Relaxed structures: Co3Sn2 with Fe on 1 of 12 Co sites

The cell and atoms relaxed within their starting symmetry. The learned potential PET-MAD chose the sites of any additives.

The crystal (Co11FeSn8), relaxed in r2SCAN:
{"group": "Pm", "cell": {"a": 7.181, "b": 5.158, "c": 8.332, "beta": 90.2}, "sites": [["Co", "1a", 0.0848, 0, 0.1173], ["Co", "1a", 0.5941, 0, 0.3845], ["Co", "1b", 0.4172, 0.5, 0.6225], ["Co", "2c", 0.2195, 0.2595, 0.8756], ["Co", "2c", 0.2792, 0.2421, 0.3787], ["Co", "2c", 0.727, 0.2619, 0.6229], ["Co", "2c", 0.7734, 0.2387, 0.1183], ["Fe", "1b", 0.9134, 0.5, 0.8838], ["Sn", "1a", 0.3899, 0, 0.6481], ["Sn", "1a", 0.438, 0, 0.1025], ["Sn", "1a", 0.8922, 0, 0.8487], ["Sn", "1a", 0.9509, 0, 0.3995], ["Sn", "1b", 0.0617, 0.5, 0.5914], ["Sn", "1b", 0.1102, 0.5, 0.1552], ["Sn", "1b", 0.5474, 0.5, 0.9091], ["Sn", "1b", 0.602, 0.5, 0.3463]]}
